Relaxed surfaces of TaZn10Cu2Al11Pd24 (P-3m1)

Miller indices refer to the conventional cell with roughly a = 8.6 Å, c = 10.6 Å. A slab's termination, or an adsorbate's site, needn't be the most stable one. Unless it was free, the lattice is the bulk crystal's, which may come from another functional.

A (01-12) slab (22 Al, 4 Cu, 48 Pd, 2 Ta and 20 Zn atoms), relaxed in r2SCAN with the first 48 atoms held:
96
Lattice="8.6105 0 0 0 18.2738 0 0 0 21.4443" pbc="T T F"
Zn 4.305 0.001 6.112
Zn 4.305 6.038 6.087
Zn 4.305 9.164 6.123
Zn 4.305 12.227 6.106
Ta 0 0.008 6.229
Al 0 3.028 6.172
Cu 4.305 3.068 6.215
Al 0 6.109 6.18
Al 0 9.145 6.232
Al 0 12.157 6.2
Al 0 15.244 6.176
Cu 4.305 15.178 6.242
Pd 2.098 4.613 6.315
Pd 6.513 4.613 6.315
Pd 2.135 7.602 6.311
Pd 6.475 7.602 6.311
Pd 2.131 10.672 6.341
Pd 6.479 10.672 6.341
Pd 2.087 13.653 6.33
Pd 6.524 13.653 6.33
Pd 2.157 16.764 6.337
Pd 6.453 16.764 6.337
Pd 2.161 1.506 6.352
Pd 6.45 1.506 6.352
Pd 0 4.6 8.335
Pd 0 7.592 8.332
Pd 0 1.547 8.376
Pd 4.305 1.486 8.432
Zn 2.153 3.043 8.383
Zn 6.458 3.043 8.383
Pd 4.305 4.539 8.39
Al 2.144 6.102 8.356
Al 6.467 6.102 8.356
Pd 4.305 7.615 8.378
Zn 2.142 9.128 8.404
Zn 6.469 9.128 8.404
Pd 0 10.669 8.366
Pd 4.305 10.701 8.388
Al 2.153 12.18 8.383
Al 6.458 12.18 8.383
Pd 0 13.659 8.379
Pd 4.305 13.691 8.4
Zn 2.164 15.232 8.363
Zn 6.447 15.232 8.363
Pd 0 16.745 8.388
Pd 4.305 16.768 8.435
Al 2.161 18.258 8.411
Al 6.449 18.258 8.411
Zn 0 0.009 10.505
Pd 2.188 1.481 10.494
Pd 6.423 1.481 10.494
Cu 0 3.018 10.533
Pd 2.155 4.543 10.484
Pd 6.456 4.543 10.484
Zn 0 6.085 10.48
Pd 2.156 7.623 10.493
Pd 6.455 7.623 10.493
Cu 0 9.176 10.504
Pd 2.2 10.703 10.475
Pd 6.41 10.703 10.475
Zn 0 12.167 10.5
Al 4.305 12.197 10.511
Pd 2.189 13.701 10.479
Pd 6.421 13.701 10.479
Zn 0 15.199 10.544
Pd 2.172 16.741 10.499
Pd 6.438 16.741 10.499
Al 4.305 18.255 10.539
Al 4.305 3.014 10.574
Ta 4.305 6.081 10.586
Al 4.305 9.156 10.553
Al 4.305 15.225 10.55
Pd 0 1.441 12.577
Pd 4.305 1.445 12.588
Pd 0 4.624 12.573
Pd 0 7.575 12.551
Pd 0 10.732 12.566
Pd 4.305 10.733 12.555
Pd 0 13.656 12.585
Pd 4.305 13.667 12.563
Pd 0 16.765 12.573
Pd 4.305 16.772 12.574
Zn 2.087 3.003 12.71
Zn 6.524 3.003 12.71
Pd 4.305 4.577 12.661
Al 2.096 6.091 12.701
Al 6.514 6.091 12.701
Pd 4.305 7.595 12.66
Zn 2.096 9.181 12.693
Zn 6.515 9.181 12.693
Al 2.137 12.182 12.703
Al 6.474 12.182 12.703
Al 2.13 18.254 12.695
Al 6.481 18.254 12.695
Zn 2.137 15.214 12.763
Zn 6.474 15.214 12.763

A (01-12) slab (22 Al, 4 Cu, 48 Pd, 2 Ta and 20 Zn atoms), relaxed in r2SCAN with the first 48 atoms held:
96
Lattice="8.6105 0 0 0 18.2738 0 0 0 21.4443" pbc="T T F"
Zn 2.09 3.015 6.208
Zn 6.52 3.015 6.208
Al 2.111 6.084 6.211
Al 6.5 6.084 6.211
Zn 2.101 9.173 6.212
Zn 6.509 9.173 6.212
Al 2.138 12.18 6.219
Al 6.472 12.18 6.219
Zn 2.138 15.209 6.157
Zn 6.472 15.209 6.157
Al 2.133 18.259 6.21
Al 6.478 18.259 6.21
Pd 0 1.446 6.339
Pd 4.305 1.457 6.34
Pd 0 4.62 6.326
Pd 4.305 4.586 6.303
Pd 0 7.574 6.336
Pd 4.305 7.587 6.299
Pd 0 10.715 6.348
Pd 0 13.665 6.347
Pd 0 16.766 6.348
Pd 4.305 10.716 6.378
Pd 4.305 13.663 6.375
Pd 4.305 16.773 6.35
Zn 0 0.017 8.416
Pd 2.193 1.481 8.394
Pd 6.418 1.481 8.394
Cu 0 3.026 8.386
Al 4.305 3.015 8.388
Pd 2.137 4.568 8.429
Pd 6.473 4.568 8.429
Zn 0 6.086 8.406
Ta 4.305 6.086 8.406
Pd 2.137 7.604 8.384
Pd 6.473 7.604 8.384
Cu 0 9.146 8.427
Al 4.305 9.157 8.425
Pd 2.193 10.691 8.418
Pd 6.418 10.691 8.418
Zn 0 12.155 8.397
Al 4.305 12.185 8.418
Pd 2.186 13.697 8.435
Pd 6.425 13.697 8.435
Zn 0 15.223 8.406
Al 4.305 15.223 8.406
Pd 2.186 16.749 8.378
Pd 6.425 16.749 8.378
Al 4.305 18.26 8.395
Pd 0 1.485 10.518
Pd 4.305 1.499 10.489
Zn 2.131 3.034 10.536
Zn 6.48 3.034 10.536
Pd 4.305 4.536 10.55
Pd 0 4.567 10.526
Pd 0 7.577 10.515
Zn 2.109 9.137 10.52
Zn 6.501 9.137 10.52
Pd 0 10.697 10.502
Pd 4.305 10.691 10.522
Pd 0 13.694 10.505
Pd 4.305 13.688 10.513
Pd 0 16.782 10.513
Pd 4.305 16.75 10.486
Al 2.164 18.264 10.536
Al 6.447 18.264 10.536
Al 2.13 6.084 10.583
Al 6.481 6.084 10.583
Pd 4.305 7.629 10.565
Al 2.138 12.187 10.562
Al 6.472 12.187 10.562
Zn 2.15 15.223 10.553
Zn 6.46 15.223 10.553
Pd 2.16 1.508 12.583
Pd 6.451 1.508 12.583
Pd 2.09 4.598 12.607
Pd 6.521 4.598 12.607
Pd 2.126 7.6 12.6
Pd 6.484 7.6 12.6
Pd 2.125 10.673 12.58
Pd 6.486 10.673 12.58
Pd 2.083 13.662 12.598
Pd 6.528 13.662 12.598
Pd 2.159 16.755 12.589
Pd 6.452 16.755 12.589
Ta 0 0.002 12.708
Al 0 3.018 12.736
Cu 4.305 3.063 12.721
Al 0 6.102 12.71
Al 0 9.14 12.652
Al 0 12.162 12.708
Cu 4.305 15.172 12.682
Al 0 15.251 12.743
Zn 4.305 -0.002 12.804
Zn 4.305 6.032 12.832
Zn 4.305 9.169 12.799
Zn 4.305 12.228 12.808

A (01-12) slab with H added as an adsorbate (22 Al, 4 Cu, 1 H, 48 Pd, 2 Ta and 20 Zn atoms), relaxed in r2SCAN with the first 48 atoms held:
97
Lattice="8.6105 0 0 0 18.2738 0 0 0 21.4443" pbc="T T F"
Zn 2.09 3.015 6.208
Zn 6.52 3.015 6.208
Al 2.111 6.084 6.211
Al 6.5 6.084 6.211
Zn 2.101 9.173 6.212
Zn 6.509 9.173 6.212
Al 2.138 12.18 6.219
Al 6.472 12.18 6.219
Zn 2.138 15.209 6.157
Zn 6.472 15.209 6.157
Al 2.133 18.259 6.21
Al 6.478 18.259 6.21
Pd 0 1.446 6.339
Pd 4.305 1.457 6.34
Pd 0 4.62 6.326
Pd 4.305 4.586 6.303
Pd 0 7.574 6.336
Pd 4.305 7.587 6.299
Pd 0 10.715 6.348
Pd 0 13.665 6.347
Pd 0 16.766 6.348
Pd 4.305 10.716 6.378
Pd 4.305 13.663 6.375
Pd 4.305 16.773 6.35
Zn 0 0.017 8.416
Pd 2.193 1.481 8.394
Pd 6.418 1.481 8.394
Cu 0 3.026 8.386
Al 4.305 3.015 8.388
Pd 2.137 4.568 8.429
Pd 6.473 4.568 8.429
Zn 0 6.086 8.406
Ta 4.305 6.086 8.406
Pd 2.137 7.604 8.384
Pd 6.473 7.604 8.384
Cu 0 9.146 8.427
Al 4.305 9.157 8.425
Pd 2.193 10.691 8.418
Pd 6.418 10.691 8.418
Zn 0 12.155 8.397
Al 4.305 12.185 8.418
Pd 2.186 13.697 8.435
Pd 6.425 13.697 8.435
Zn 0 15.223 8.406
Al 4.305 15.223 8.406
Pd 2.186 16.749 8.378
Pd 6.425 16.749 8.378
Al 4.305 18.26 8.395
Pd 0.023 1.488 10.522
Pd 4.305 1.498 10.498
Zn 6.495 3.046 10.525
Pd 4.315 4.543 10.544
Pd 0.015 4.581 10.523
Pd 0.009 7.58 10.511
Zn 2.121 9.135 10.52
Zn 6.508 9.135 10.519
Pd 0.009 10.69 10.501
Pd 4.313 10.689 10.518
Pd 0.013 13.683 10.501
Pd 4.313 13.68 10.504
Zn 6.47 15.213 10.54
Pd 0.019 16.78 10.516
Pd 4.304 16.755 10.493
Al 2.168 18.261 10.519
Al 6.456 18.262 10.533
Zn 2.145 3.037 10.559
Al 2.14 6.088 10.588
Al 6.492 6.089 10.584
Pd 4.315 7.627 10.566
Al 2.149 12.186 10.564
Al 6.481 12.186 10.562
Zn 2.163 15.225 10.574
Pd 2.213 1.492 12.609
Pd 6.465 1.541 12.573
Pd 2.099 4.613 12.616
Pd 6.545 4.608 12.606
Pd 2.141 7.609 12.603
Pd 6.498 7.609 12.601
Pd 2.138 10.665 12.58
Pd 6.499 10.665 12.577
Pd 2.093 13.651 12.603
Pd 6.548 13.658 12.594
Pd 6.47 16.723 12.581
Pd 2.207 16.775 12.616
Ta 8.581 0.002 12.7
Al 0.024 3.032 12.714
Cu 4.323 3.1 12.715
Al 0.015 6.117 12.713
Al 0.015 9.133 12.658
Al 0.012 12.156 12.702
Cu 4.32 15.145 12.67
Al 0.025 15.241 12.732
Zn 4.396 18.267 12.74
Zn 4.323 6.036 12.828
Zn 4.32 9.166 12.804
Zn 4.323 12.222 12.799
H 1.715 0.013 13.708

A (01-12) slab with H added as an adsorbate (22 Al, 4 Cu, 1 H, 48 Pd, 2 Ta and 20 Zn atoms), relaxed in r2SCAN with the first 48 atoms held:
97
Lattice="8.6105 0 0 0 18.2738 0 0 0 21.4443" pbc="T T F"
Zn 2.09 3.015 6.208
Zn 6.52 3.015 6.208
Al 2.111 6.084 6.211
Al 6.5 6.084 6.211
Zn 2.101 9.173 6.212
Zn 6.509 9.173 6.212
Al 2.138 12.18 6.219
Al 6.472 12.18 6.219
Zn 2.138 15.209 6.157
Zn 6.472 15.209 6.157
Al 2.133 18.259 6.21
Al 6.478 18.259 6.21
Pd 0 1.446 6.339
Pd 4.305 1.457 6.34
Pd 0 4.62 6.326
Pd 4.305 4.586 6.303
Pd 0 7.574 6.336
Pd 4.305 7.587 6.299
Pd 0 10.715 6.348
Pd 0 13.665 6.347
Pd 0 16.766 6.348
Pd 4.305 10.716 6.378
Pd 4.305 13.663 6.375
Pd 4.305 16.773 6.35
Zn 0 0.017 8.416
Pd 2.193 1.481 8.394
Pd 6.418 1.481 8.394
Cu 0 3.026 8.386
Al 4.305 3.015 8.388
Pd 2.137 4.568 8.429
Pd 6.473 4.568 8.429
Zn 0 6.086 8.406
Ta 4.305 6.086 8.406
Pd 2.137 7.604 8.384
Pd 6.473 7.604 8.384
Cu 0 9.146 8.427
Al 4.305 9.157 8.425
Pd 2.193 10.691 8.418
Pd 6.418 10.691 8.418
Zn 0 12.155 8.397
Al 4.305 12.185 8.418
Pd 2.186 13.697 8.435
Pd 6.425 13.697 8.435
Zn 0 15.223 8.406
Al 4.305 15.223 8.406
Pd 2.186 16.749 8.378
Pd 6.425 16.749 8.378
Al 4.305 18.26 8.395
Pd 0.011 1.492 10.514
Pd 4.316 1.506 10.485
Zn 2.138 3.044 10.53
Zn 6.488 3.035 10.543
Pd 0.007 4.57 10.525
Pd 0.009 7.572 10.511
Zn 2.121 9.131 10.52
Zn 6.51 9.136 10.525
Pd 0.01 10.69 10.5
Pd 4.318 10.688 10.516
Pd 0.001 13.696 10.509
Pd 4.317 13.686 10.511
Zn 6.467 15.228 10.519
Pd 4.318 16.755 10.482
Pd 8.604 16.779 10.523
Al 2.177 18.268 10.532
Pd 4.316 4.538 10.55
Al 2.139 6.085 10.588
Al 6.489 6.083 10.589
Pd 4.317 7.623 10.567
Al 2.149 12.182 10.557
Al 6.48 12.199 10.581
Zn 2.18 15.224 10.563
Al 6.45 18.261 10.558
Pd 2.195 1.529 12.58
Pd 6.478 1.504 12.599
Pd 2.111 4.599 12.608
Pd 6.542 4.597 12.613
Pd 2.143 7.604 12.604
Pd 6.506 7.604 12.605
Al 0.02 9.132 12.65
Pd 2.147 10.662 12.576
Pd 6.508 10.682 12.581
Pd 2.13 13.65 12.588
Pd 6.599 13.741 12.634
Pd 6.528 16.707 12.624
Pd 2.191 16.776 12.585
Ta 0.042 0.042 12.705
Al 0.025 3.043 12.743
Cu 4.336 3.074 12.724
Al 0.021 6.106 12.716
Al 0.03 12.158 12.695
Al 0.113 15.24 12.697
Cu 4.327 15.174 12.726
Zn 4.346 0.006 12.782
Zn 4.325 6.034 12.826
Zn 4.329 9.165 12.799
Zn 4.345 12.223 12.786
H 5.854 15.237 13.544

A (01-12) slab with N added as an adsorbate (22 Al, 4 Cu, 1 N, 48 Pd, 2 Ta and 20 Zn atoms), relaxed in r2SCAN with the first 48 atoms held:
97
Lattice="8.6105 0 0 0 18.2738 0 0 0 21.4443" pbc="T T F"
Zn 2.09 3.015 6.208
Zn 6.52 3.015 6.208
Al 2.111 6.084 6.211
Al 6.5 6.084 6.211
Zn 2.101 9.173 6.212
Zn 6.509 9.173 6.212
Al 2.138 12.18 6.219
Al 6.472 12.18 6.219
Zn 2.138 15.209 6.157
Zn 6.472 15.209 6.157
Al 2.133 18.259 6.21
Al 6.478 18.259 6.21
Pd 0 1.446 6.339
Pd 4.305 1.457 6.34
Pd 0 4.62 6.326
Pd 4.305 4.586 6.303
Pd 0 7.574 6.336
Pd 4.305 7.587 6.299
Pd 0 10.715 6.348
Pd 0 13.665 6.347
Pd 0 16.766 6.348
Pd 4.305 10.716 6.378
Pd 4.305 13.663 6.375
Pd 4.305 16.773 6.35
Zn 0 0.017 8.416
Pd 2.193 1.481 8.394
Pd 6.418 1.481 8.394
Cu 0 3.026 8.386
Al 4.305 3.015 8.388
Pd 2.137 4.568 8.429
Pd 6.473 4.568 8.429
Zn 0 6.086 8.406
Ta 4.305 6.086 8.406
Pd 2.137 7.604 8.384
Pd 6.473 7.604 8.384
Cu 0 9.146 8.427
Al 4.305 9.157 8.425
Pd 2.193 10.691 8.418
Pd 6.418 10.691 8.418
Zn 0 12.155 8.397
Al 4.305 12.185 8.418
Pd 2.186 13.697 8.435
Pd 6.425 13.697 8.435
Zn 0 15.223 8.406
Al 4.305 15.223 8.406
Pd 2.186 16.749 8.378
Pd 6.425 16.749 8.378
Al 4.305 18.26 8.395
Pd 0.021 1.48 10.524
Pd 4.31 1.497 10.485
Zn 2.121 3.049 10.542
Zn 6.478 3.028 10.548
Pd 4.287 4.558 10.536
Pd 8.599 7.577 10.518
Zn 2.101 9.145 10.515
Zn 6.487 9.146 10.515
Pd 4.296 10.694 10.523
Pd 8.6 10.693 10.506
Pd 4.296 13.682 10.507
Pd 8.604 13.676 10.496
Zn 6.452 15.207 10.536
Pd 4.308 16.745 10.472
Pd 8.595 16.749 10.485
Al 2.135 18.222 10.533
Al 6.47 0 10.561
Pd 8.584 4.56 10.555
Al 2.108 6.108 10.56
Al 6.473 6.116 10.56
Pd 4.291 7.64 10.565
Al 2.133 12.187 10.561
Al 6.461 12.186 10.559
Zn 2.148 15.22 10.55
Pd 2.27 1.45 12.515
Pd 6.207 1.511 12.592
Pd 2.045 4.661 12.599
Pd 6.474 4.674 12.573
Pd 2.1 7.633 12.594
Pd 6.459 7.642 12.598
Pd 2.104 10.677 12.582
Pd 6.468 10.679 12.582
Pd 2.068 13.663 12.597
Pd 6.507 13.655 12.594
Pd 2.111 16.731 12.601
Pd 6.473 16.719 12.562
Cu 4.235 3.171 12.695
Al 8.574 6.146 12.742
Al 8.588 9.147 12.671
Al 8.594 12.17 12.718
Cu 4.288 15.173 12.668
Al 8.596 15.225 12.72
Ta 8.566 0.081 12.845
Al 8.593 3.097 12.761
Zn 4.267 6.075 12.827
Zn 4.279 9.177 12.81
Zn 4.284 12.227 12.804
Zn 4.275 18.13 12.791
N 8.134 1.62 13.779

A (01-12) slab with N added as an adsorbate (22 Al, 4 Cu, 1 N, 48 Pd, 2 Ta and 20 Zn atoms), relaxed in r2SCAN with the first 48 atoms held:
97
Lattice="8.6105 0 0 0 18.2738 0 0 0 21.4443" pbc="T T F"
Zn 2.09 3.015 6.208
Zn 6.52 3.015 6.208
Al 2.111 6.084 6.211
Al 6.5 6.084 6.211
Zn 2.101 9.173 6.212
Zn 6.509 9.173 6.212
Al 2.138 12.18 6.219
Al 6.472 12.18 6.219
Zn 2.138 15.209 6.157
Zn 6.472 15.209 6.157
Al 2.133 18.259 6.21
Al 6.478 18.259 6.21
Pd 0 1.446 6.339
Pd 4.305 1.457 6.34
Pd 0 4.62 6.326
Pd 4.305 4.586 6.303
Pd 0 7.574 6.336
Pd 4.305 7.587 6.299
Pd 0 10.715 6.348
Pd 0 13.665 6.347
Pd 0 16.766 6.348
Pd 4.305 10.716 6.378
Pd 4.305 13.663 6.375
Pd 4.305 16.773 6.35
Zn 0 0.017 8.416
Pd 2.193 1.481 8.394
Pd 6.418 1.481 8.394
Cu 0 3.026 8.386
Al 4.305 3.015 8.388
Pd 2.137 4.568 8.429
Pd 6.473 4.568 8.429
Zn 0 6.086 8.406
Ta 4.305 6.086 8.406
Pd 2.137 7.604 8.384
Pd 6.473 7.604 8.384
Cu 0 9.146 8.427
Al 4.305 9.157 8.425
Pd 2.193 10.691 8.418
Pd 6.418 10.691 8.418
Zn 0 12.155 8.397
Al 4.305 12.185 8.418
Pd 2.186 13.697 8.435
Pd 6.425 13.697 8.435
Zn 0 15.223 8.406
Al 4.305 15.223 8.406
Pd 2.186 16.749 8.378
Pd 6.425 16.749 8.378
Al 4.305 18.26 8.395
Pd 0 1.477 10.523
Pd 4.305 1.501 10.497
Zn 2.124 3.038 10.548
Zn 6.486 3.038 10.548
Pd 4.305 4.557 10.538
Pd 0 7.578 10.518
Zn 2.112 9.146 10.515
Zn 6.498 9.146 10.515
Pd 0 10.694 10.506
Pd 4.305 10.694 10.523
Pd 0 13.674 10.496
Pd 4.305 13.68 10.506
Zn 2.154 15.212 10.543
Zn 6.457 15.212 10.543
Pd 0 16.741 10.474
Pd 4.305 16.744 10.475
Al 2.14 18.249 10.549
Al 6.47 18.249 10.549
Pd 0 4.562 10.55
Al 2.122 6.116 10.557
Al 6.488 6.116 10.557
Pd 4.305 7.64 10.564
Al 2.141 12.186 10.56
Al 6.469 12.186 10.56
Pd 2.308 1.478 12.563
Pd 6.303 1.478 12.563
Pd 2.099 4.677 12.582
Pd 6.512 4.677 12.582
Pd 2.125 7.641 12.596
Pd 6.485 7.641 12.596
Pd 2.124 10.678 12.582
Pd 6.486 10.678 12.582
Pd 2.086 13.657 12.596
Pd 6.525 13.657 12.596
Pd 2.133 16.724 12.582
Pd 6.478 16.724 12.582
Al 0 3.136 12.75
Cu 4.305 3.161 12.697
Al 0 6.15 12.743
Al 0 9.15 12.672
Al 0 12.169 12.719
Al 0 15.217 12.722
Cu 4.305 15.163 12.667
Ta 0 0.042 12.824
Zn 4.305 6.087 12.83
Zn 4.305 9.178 12.812
Zn 4.305 12.226 12.805
Zn 4.305 18.15 12.794
N 0 1.617 13.789

A (11-20) slab (22 Al, 4 Cu, 48 Pd, 2 Ta and 20 Zn atoms), relaxed in r2SCAN with the first 48 atoms held:
96
Lattice="10.5597 0 0 0 14.9139 0 0 0 21.3978" pbc="T T F"
Zn 5.28 0 6.093
Zn 7.054 2.533 6.08
Zn 0 7.457 6.057
Zn 3.506 12.381 6.08
Ta 0 0 6.207
Al 1.757 2.471 6.153
Al 3.529 4.964 6.16
Cu 8.778 4.983 6.192
Al 5.28 7.457 6.216
Cu 1.782 9.931 6.192
Al 7.03 9.95 6.16
Al 8.803 12.443 6.153
Pd 7.912 0.007 6.306
Pd 4.395 2.507 6.293
Pd 9.672 2.477 6.31
Pd 0.942 4.972 6.293
Pd 6.102 4.96 6.305
Pd 2.661 7.388 6.29
Pd 7.898 7.526 6.29
Pd 9.618 9.942 6.293
Pd 4.458 9.954 6.305
Pd 0.888 12.437 6.31
Pd 6.165 12.407 6.293
Pd 2.648 14.907 6.306
Pd 2.671 3.751 8.313
Al 1.79 6.209 8.344
Pd 4.422 6.195 8.319
Zn 7.06 6.208 8.342
Pd 9.701 6.205 8.337
Pd 0.859 8.709 8.337
Zn 3.5 8.706 8.342
Pd 6.138 8.719 8.319
Al 8.77 8.705 8.344
Pd 7.889 11.162 8.313
Zn 3.5 1.249 8.364
Al 8.77 1.248 8.361
Pd 0.859 1.252 8.368
Pd 6.138 1.262 8.386
Zn 0 3.728 8.353
Al 5.28 3.728 8.353
Pd 7.889 3.705 8.393
Zn 0 11.185 8.353
Pd 2.671 11.208 8.393
Al 5.28 11.185 8.353
Al 1.79 13.666 8.361
Pd 4.422 13.652 8.386
Zn 7.06 13.665 8.364
Pd 9.701 13.662 8.368
Pd 9.64 2.48 10.45
Pd 6.168 4.929 10.447
Pd 7.919 7.428 10.44
Pd 2.641 7.486 10.44
Pd 4.392 9.984 10.447
Pd 0.919 12.434 10.45
Zn 0 0 10.478
Al 5.28 0 10.522
Pd 7.891 0.038 10.455
Cu 1.78 2.475 10.501
Pd 4.434 2.479 10.464
Al 7.038 2.483 10.493
Pd 0.869 4.955 10.462
Zn 3.51 4.957 10.459
Al 8.793 4.952 10.527
Zn 5.28 7.457 10.471
Al 1.766 9.962 10.527
Zn 7.049 9.957 10.459
Pd 9.691 9.959 10.462
Al 3.522 12.431 10.493
Pd 6.125 12.434 10.464
Cu 8.779 12.439 10.501
Pd 2.669 14.876 10.455
Ta 0 7.457 10.554
Pd 0.859 1.193 12.531
Pd 6.184 1.289 12.532
Pd 7.904 3.681 12.538
Pd 4.4 6.187 12.522
Pd 6.16 8.727 12.522
Pd 2.656 11.233 12.538
Pd 4.376 13.625 12.532
Pd 9.701 13.721 12.531
Pd 2.701 3.775 12.554
Pd 9.714 6.216 12.634
Pd 0.845 8.698 12.634
Pd 7.859 11.139 12.554
Al 8.821 1.23 12.663
Zn 3.48 1.263 12.673
Zn 0.052 3.66 12.676
Al 5.287 3.756 12.66
Al 1.832 6.199 12.663
Zn 7.02 6.208 12.708
Zn 3.54 8.706 12.708
Al 8.728 8.715 12.663
Al 5.273 11.158 12.66
Zn 10.508 11.254 12.676
Al 1.738 13.684 12.663
Zn 7.08 13.651 12.673

A (11-20) slab (22 Al, 4 Cu, 48 Pd, 2 Ta and 20 Zn atoms), relaxed in r2SCAN with the first 48 atoms held:
96
Lattice="10.5597 0 0 0 14.9139 0 0 0 21.3978" pbc="T T F"
Al 8.817 1.23 6.205
Zn 3.478 1.262 6.192
Zn 0.036 3.666 6.189
Al 5.274 3.746 6.201
Al 1.807 6.196 6.208
Zn 7.014 6.207 6.158
Zn 3.546 8.707 6.158
Al 8.752 8.718 6.208
Al 5.286 11.168 6.201
Zn 10.524 11.247 6.189
Al 1.743 13.684 6.205
Zn 7.081 13.652 6.192
Pd 0.859 1.201 6.348
Pd 7.891 3.687 6.346
Pd 2.683 3.768 6.308
Pd 4.391 6.184 6.329
Pd 9.706 6.227 6.281
Pd 0.854 8.687 6.281
Pd 6.168 8.73 6.329
Pd 7.876 11.146 6.308
Pd 2.668 11.227 6.346
Pd 9.701 13.713 6.348
Pd 6.175 1.283 6.35
Pd 4.385 13.631 6.35
Zn 0 0 8.393
Al 5.28 0 8.393
Pd 7.889 0.046 8.393
Cu 1.785 2.486 8.393
Pd 4.421 2.486 8.393
Al 7.026 2.486 8.393
Pd 9.62 2.486 8.393
Pd 6.138 4.933 8.393
Pd 0.859 4.953 8.393
Zn 3.5 4.959 8.393
Al 8.77 4.961 8.393
Ta 0 7.457 8.393
Pd 2.646 7.457 8.393
Zn 5.28 7.457 8.393
Pd 7.914 7.457 8.393
Al 1.79 9.953 8.393
Pd 4.422 9.981 8.393
Zn 7.06 9.955 8.393
Pd 9.701 9.961 8.393
Pd 0.939 12.428 8.393
Al 3.534 12.428 8.393
Pd 6.139 12.428 8.393
Cu 8.775 12.428 8.393
Pd 2.671 14.868 8.393
Pd 0.851 1.208 10.499
Pd 6.135 1.248 10.494
Zn 3.477 1.265 10.487
Al 8.775 1.251 10.527
Zn 0.005 3.708 10.52
Pd 2.642 3.736 10.514
Al 5.247 3.727 10.54
Pd 7.882 3.708 10.48
Pd 4.393 6.197 10.478
Pd 9.67 6.198 10.546
Pd 0.889 8.716 10.546
Pd 6.167 8.717 10.478
Pd 2.678 11.206 10.48
Al 5.313 11.186 10.54
Pd 7.917 11.178 10.514
Zn 10.555 11.206 10.52
Zn 7.082 13.649 10.487
Al 1.785 13.662 10.527
Pd 4.424 13.666 10.494
Pd 9.709 13.706 10.499
Al 1.776 6.192 10.56
Zn 7.038 6.21 10.554
Zn 3.522 8.704 10.554
Al 8.784 8.721 10.56
Pd 7.909 0.002 12.568
Pd 4.372 2.498 12.576
Pd 9.665 2.476 12.574
Pd 0.919 4.956 12.584
Pd 6.068 4.96 12.567
Pd 2.666 7.379 12.587
Al 5.28 7.457 12.611
Pd 7.893 7.535 12.587
Pd 4.491 9.953 12.567
Pd 9.641 9.958 12.584
Pd 0.895 12.438 12.574
Pd 6.188 12.416 12.576
Pd 2.651 14.912 12.568
Ta 0 0 12.689
Al 1.746 2.468 12.721
Al 3.507 4.955 12.69
Cu 8.749 4.977 12.689
Cu 1.81 9.937 12.689
Al 7.053 9.958 12.69
Al 8.813 12.446 12.721
Zn 5.28 0 12.786
Zn 7.039 2.533 12.788
Zn 0 7.457 12.811
Zn 3.521 12.381 12.788

A (11-20) slab with H added as an adsorbate (22 Al, 4 Cu, 1 H, 48 Pd, 2 Ta and 20 Zn atoms), relaxed in r2SCAN with the first 48 atoms held:
97
Lattice="10.5597 0 0 0 14.9139 0 0 0 21.3978" pbc="T T F"
Al 8.817 1.23 6.205
Zn 3.478 1.262 6.192
Zn 0.036 3.666 6.189
Al 5.274 3.746 6.201
Al 1.807 6.196 6.208
Zn 7.014 6.207 6.158
Zn 3.546 8.707 6.158
Al 8.752 8.718 6.208
Al 5.286 11.168 6.201
Zn 10.524 11.247 6.189
Al 1.743 13.684 6.205
Zn 7.081 13.652 6.192
Pd 0.859 1.201 6.348
Pd 7.891 3.687 6.346
Pd 2.683 3.768 6.308
Pd 4.391 6.184 6.329
Pd 9.706 6.227 6.281
Pd 0.854 8.687 6.281
Pd 6.168 8.73 6.329
Pd 7.876 11.146 6.308
Pd 2.668 11.227 6.346
Pd 9.701 13.713 6.348
Pd 6.175 1.283 6.35
Pd 4.385 13.631 6.35
Zn 0 0 8.393
Al 5.28 0 8.393
Pd 7.889 0.046 8.393
Cu 1.785 2.486 8.393
Pd 4.421 2.486 8.393
Al 7.026 2.486 8.393
Pd 9.62 2.486 8.393
Pd 6.138 4.933 8.393
Pd 0.859 4.953 8.393
Zn 3.5 4.959 8.393
Al 8.77 4.961 8.393
Ta 0 7.457 8.393
Pd 2.646 7.457 8.393
Zn 5.28 7.457 8.393
Pd 7.914 7.457 8.393
Al 1.79 9.953 8.393
Pd 4.422 9.981 8.393
Zn 7.06 9.955 8.393
Pd 9.701 9.961 8.393
Pd 0.939 12.428 8.393
Al 3.534 12.428 8.393
Pd 6.139 12.428 8.393
Cu 8.775 12.428 8.393
Pd 2.671 14.868 8.393
Pd 0.869 1.197 10.502
Zn 3.485 1.248 10.508
Pd 6.148 1.245 10.485
Al 8.782 1.249 10.52
Zn 0.02 3.701 10.514
Pd 2.655 3.727 10.51
Al 5.253 3.716 10.539
Pd 7.892 3.706 10.482
Pd 4.407 6.186 10.474
Pd 9.681 6.187 10.542
Pd 0.895 8.705 10.537
Zn 3.528 8.694 10.548
Pd 6.171 8.711 10.477
Zn 0.013 11.201 10.542
Pd 2.681 11.209 10.489
Al 5.328 11.175 10.535
Pd 7.927 11.166 10.512
Zn 7.096 13.639 10.477
Al 1.791 13.665 10.509
Pd 4.423 13.661 10.507
Pd 9.733 13.692 10.505
Al 1.788 6.179 10.557
Zn 7.047 6.205 10.551
Al 8.791 8.717 10.559
Pd 4.384 2.486 12.581
Pd 9.663 2.489 12.569
Pd 0.937 4.945 12.582
Pd 6.087 4.946 12.561
Pd 2.686 7.362 12.581
Al 5.3 7.435 12.605
Pd 7.911 7.524 12.583
Pd 4.508 9.917 12.563
Pd 9.652 9.942 12.588
Pd 0.96 12.423 12.6
Pd 6.222 12.406 12.569
Pd 2.678 14.868 12.597
Pd 7.907 14.911 12.554
Ta 10.533 0.028 12.686
Al 1.757 2.455 12.702
Al 3.526 4.94 12.679
Cu 8.766 4.985 12.693
Cu 1.825 9.899 12.678
Al 7.067 9.945 12.686
Zn 3.605 12.327 12.746
Al 8.84 12.437 12.694
Zn 7.043 2.521 12.794
Zn 0.021 7.444 12.806
Zn 5.296 14.907 12.781
H 1.38 13.92 13.694
